Relaxed structures: P21/m Ta2Se3(10-1) on R-3m NaInSe2(11-20)

4 cells of Ta2Se3(10-1) on 3 of NaInSe2(11-20), with [010] along [1-100]; the film is strained by +4.4% and +0.9% in the plane and −1.8% along its normal. The learned potential PET-MAD placed the film on the substrate, for up to three pairs of terminations. DFT then relaxed up to 6 Å on each side of the interface, with the rest of the substrate held and the rest of the film rigid, and the same atoms of each slab alone.

The interface (36 In, 36 Na, 120 Se and 32 Ta atoms), relaxed in r2SCAN+rVV10:
224
Lattice="6.8927 0 0 0 20.6922 0 0 0 48" pbc="T T F"
Se 5.955 2.05 7.013
Se 3.225 4.854 7.013
Se 1.36 8.947 7.013
Se 5.523 11.752 7.013
Se 3.657 15.845 7.013
Se 0.928 18.649 7.013
Na 5.742 6.892 7.176
Na 1.147 13.789 7.176
Na 3.445 20.686 7.176
In 1.146 3.45 7.603
In 3.443 10.347 7.603
In 5.741 17.245 7.603
In 4.591 3.451 8.917
In 6.888 10.348 8.917
In 2.293 17.246 8.917
Na 6.887 0.001 8.979
Na 2.292 6.898 8.979
Na 4.589 13.796 8.979
Se 2.418 1.77 9.202
Se 6.769 5.122 9.207
Se 4.716 8.667 9.202
Se 2.174 12.02 9.207
Se 0.121 15.565 9.202
Se 4.472 18.917 9.207
Se 5.793 1.962 11.099
Se 3.397 4.933 11.098
Se 1.198 8.859 11.099
Se 5.694 11.83 11.098
Se 3.496 15.756 11.099
Se 1.099 18.727 11.098
In 1.147 3.45 11.211
In 3.444 10.347 11.211
In 5.742 17.245 11.211
Na 3.444 -0.001 11.251
Na 5.742 6.896 11.251
Na 1.146 13.794 11.251
Na 0 0 13.134
Se 2.298 1.903 13.134
In 4.595 3.449 13.134
Se 0 4.995 13.134
Na 2.298 6.897 13.134
Se 4.595 8.8 13.134
In 0 10.346 13.134
Se 2.298 11.892 13.134
Na 4.595 13.795 13.134
Se 0 15.697 13.134
In 2.298 17.244 13.134
Se 4.595 18.79 13.134
Na 3.446 0 15.124
Se 5.744 1.903 15.124
In 1.149 3.449 15.124
Se 3.446 4.995 15.124
Na 5.744 6.897 15.124
Se 1.149 8.8 15.124
In 3.446 10.346 15.124
Se 5.744 11.892 15.124
Na 1.149 13.795 15.124
Se 3.446 15.697 15.124
In 5.744 17.244 15.124
Se 1.149 18.79 15.124
Na 0 0 17.113
Se 2.298 1.903 17.113
In 4.595 3.449 17.113
Se 0 4.995 17.113
Na 2.298 6.897 17.113
Se 4.595 8.8 17.113
In 0 10.346 17.113
Se 2.298 11.892 17.113
Na 4.595 13.795 17.113
Se 0 15.697 17.113
In 2.298 17.244 17.113
Se 4.595 18.79 17.113
Na 3.446 0 19.103
Se 5.744 1.903 19.103
In 1.149 3.449 19.103
Se 3.446 4.995 19.103
Na 5.744 6.897 19.103
Se 1.149 8.8 19.103
In 3.446 10.346 19.103
Se 5.744 11.892 19.103
Na 1.149 13.795 19.103
Se 3.446 15.697 19.103
In 5.744 17.244 19.103
Se 1.149 18.79 19.103
Na 0 0 21.093
Se 2.298 1.903 21.093
In 4.595 3.449 21.093
Se 0 4.995 21.093
Na 2.298 6.897 21.093
Se 4.595 8.8 21.093
In 0 10.346 21.093
Se 2.298 11.892 21.093
Na 4.595 13.795 21.093
Se 0 15.697 21.093
In 2.298 17.244 21.093
Se 4.595 18.79 21.093
Na 3.446 0 23.083
Se 5.744 1.903 23.083
In 1.149 3.449 23.083
Se 3.446 4.995 23.083
Na 5.744 6.897 23.083
Se 1.149 8.8 23.083
In 3.446 10.346 23.083
Se 5.744 11.892 23.083
Na 1.149 13.795 23.083
Se 3.446 15.697 23.083
In 5.744 17.244 23.083
Se 1.149 18.79 23.083
In 4.594 3.443 25.034
Na 2.299 6.928 25.027
Na 4.631 13.788 24.997
Se 0.016 15.718 25.037
In 2.289 17.241 25.013
Se 4.552 18.761 25.047
Na 6.854 20.672 24.983
Se 6.864 4.948 25.075
Se 4.625 8.854 25.068
In 6.889 10.355 25.069
Se 2.319 1.938 25.178
Se 2.279 11.864 25.165
Se 3.476 15.561 26.947
Se 3.326 5.052 27.035
Se 1.042 18.883 26.97
Se 5.797 1.776 27.054
Na 5.789 6.876 27.062
Se 1.276 8.812 27.112
Se 5.723 12.017 27.117
In 5.708 17.208 27.11
Na 3.347 0.024 27.246
In 1.109 3.435 27.231
In 3.506 10.418 27.222
Na 1.177 13.785 27.178
In 2.23 17.199 28.645
In 4.593 3.461 28.738
Se 4.785 8.836 28.89
In 0.064 10.375 28.892
Se 0.091 15.73 28.947
Se 4.386 18.65 28.924
Se 6.717 4.911 29.024
Na 6.653 20.453 29.029
Na 2.407 6.953 29.051
Na 4.588 13.95 29.077
Se 2.523 2.052 29.449
Se 2.146 12.002 29.398
Se 5.76 7.016 31.621
Se 2.27 17.346 31.594
Se 4.038 20.643 31.737
Se 0.522 10.158 31.814
Se 4.062 10.261 31.759
Se 0.532 20.6 31.796
Se 2.281 6.856 31.896
Se 5.751 17.261 31.892
Se 3.994 14.129 32.047
Se 0.537 3.786 32.144
Se 4.069 3.829 32.129
Se 0.568 14.115 32.069
Ta 2.325 1.948 32.42
Ta 2.281 12.188 32.388
Ta 5.722 12.25 32.537
Ta 5.733 1.887 32.571
Ta 2.506 8.941 33.3
Ta 2.415 19.211 33.289
Ta 5.525 19.287 33.334
Ta 5.607 8.843 33.35
Ta 0.267 6.066 33.545
Ta 4.247 6.239 33.526
Ta 0.82 16.449 33.502
Ta 3.799 16.579 33.484
Ta 0.584 13.177 34.509
Ta 4.017 13.184 34.5
Ta 0.551 2.83 34.571
Ta 3.982 2.837 34.555
Se 2.28 0.924 34.793
Se 2.311 11.282 34.806
Se 5.699 0.932 34.91
Se 0.611 8.161 34.938
Se 5.734 11.294 34.881
Se 0.546 18.516 34.945
Se 2.259 4.879 35.204
Se 3.999 8.158 35.181
Se 5.749 15.214 35.187
Se 3.974 18.483 35.153
Se 5.7 4.831 35.325
Se 2.305 15.187 35.258
Se 0.553 2.69 37.557
Se 3.999 2.69 37.557
Se 2.276 9.769 37.641
Se 5.722 9.769 37.641
Se 0.553 13.037 37.557
Se 3.999 13.037 37.557
Se 2.276 20.115 37.641
Se 5.722 20.115 37.641
Se 0.556 6.712 37.836
Se 4.002 6.712 37.836
Se 0.556 17.058 37.836
Se 4.002 17.058 37.836
Ta 2.278 4.771 38.147
Ta 5.724 4.771 38.147
Ta 2.278 15.117 38.147
Ta 5.724 15.117 38.147
Ta 2.275 1.376 39.257
Ta 5.721 1.376 39.257
Ta 2.275 11.722 39.257
Ta 5.721 11.722 39.257
Ta 0.551 9.137 39.405
Ta 3.997 9.137 39.405
Ta 0.551 19.484 39.405
Ta 3.997 19.484 39.405
Ta 0.55 5.772 40.156
Ta 3.996 5.772 40.156
Ta 0.55 16.118 40.156
Ta 3.996 16.118 40.156
Se 2.274 3.912 40.652
Se 5.721 3.912 40.652
Se 2.274 14.258 40.652
Se 5.721 14.258 40.652
Se 2.277 7.714 40.913
Se 5.723 7.714 40.913
Se 2.277 18.06 40.913
Se 5.723 18.06 40.913
Se 0.55 0.752 41.05
Se 3.997 0.752 41.05
Se 0.55 11.098 41.05
Se 3.997 11.098 41.05

The strained slab of P21/m Ta2Se3(10-1) alone (48 Se and 32 Ta atoms), relaxed in r2SCAN+rVV10:
80
Lattice="6.8927 0 0 0 20.6922 0 0 0 23.04" pbc="T T F"
Se 5.729 7.025 6.752
Se 2.283 17.371 6.752
Se 0.566 0.02 6.896
Se 4.012 10.366 6.896
Se 2.269 6.923 7.04
Se 0.569 10.3 6.971
Se 5.715 17.27 7.04
Se 4.015 20.646 6.971
Se 0.532 3.766 7.302
Se 4.017 3.798 7.33
Se 0.571 14.145 7.33
Se 3.979 14.112 7.302
Ta 2.3 1.92 7.786
Ta 5.694 1.891 7.786
Ta 2.248 12.238 7.786
Ta 5.747 12.266 7.786
Ta 5.607 8.88 8.47
Ta 2.48 8.968 8.486
Ta 2.161 19.226 8.47
Ta 5.926 19.314 8.486
Ta 0.286 6.14 8.674
Ta 4.213 6.274 8.676
Ta 3.732 16.486 8.674
Ta 0.767 16.621 8.676
Ta 0.556 2.876 9.786
Ta 4 2.853 9.797
Ta 0.554 13.199 9.797
Ta 4.002 13.222 9.786
Se 5.739 0.949 10.121
Se 2.266 0.955 10.112
Se 0.583 8.203 10.106
Se 2.292 11.295 10.121
Se 5.713 11.301 10.112
Se 4.03 18.549 10.107
Se 4.023 8.193 10.325
Se 0.576 18.54 10.325
Se 2.264 4.926 10.394
Se 5.71 15.272 10.394
Se 5.707 4.9 10.476
Se 2.26 15.246 10.476
Se 0.544 2.732 12.763
Se 3.99 2.732 12.763
Se 2.267 9.81 12.847
Se 5.713 9.81 12.847
Se 0.544 13.078 12.763
Se 3.99 13.078 12.763
Se 2.267 20.157 12.847
Se 5.713 20.157 12.847
Se 0.547 6.753 13.042
Se 3.993 6.753 13.042
Se 0.547 17.099 13.042
Se 3.993 17.099 13.042
Ta 2.269 4.812 13.353
Ta 5.715 4.812 13.353
Ta 2.269 15.159 13.353
Ta 5.715 15.159 13.353
Ta 2.266 1.418 14.462
Ta 5.712 1.418 14.462
Ta 2.266 11.764 14.462
Ta 5.712 11.764 14.462
Ta 0.542 9.179 14.611
Ta 3.988 9.179 14.611
Ta 0.542 19.525 14.611
Ta 3.988 19.525 14.611
Ta 0.541 5.814 15.362
Ta 3.987 5.814 15.362
Ta 0.541 16.16 15.362
Ta 3.987 16.16 15.362
Se 2.266 3.954 15.857
Se 5.712 3.954 15.857
Se 2.266 14.3 15.857
Se 5.712 14.3 15.857
Se 2.268 7.756 16.119
Se 5.715 7.756 16.119
Se 2.268 18.102 16.119
Se 5.715 18.102 16.119
Se 0.542 0.794 16.256
Se 3.988 0.794 16.256
Se 0.542 11.14 16.256
Se 3.988 11.14 16.256
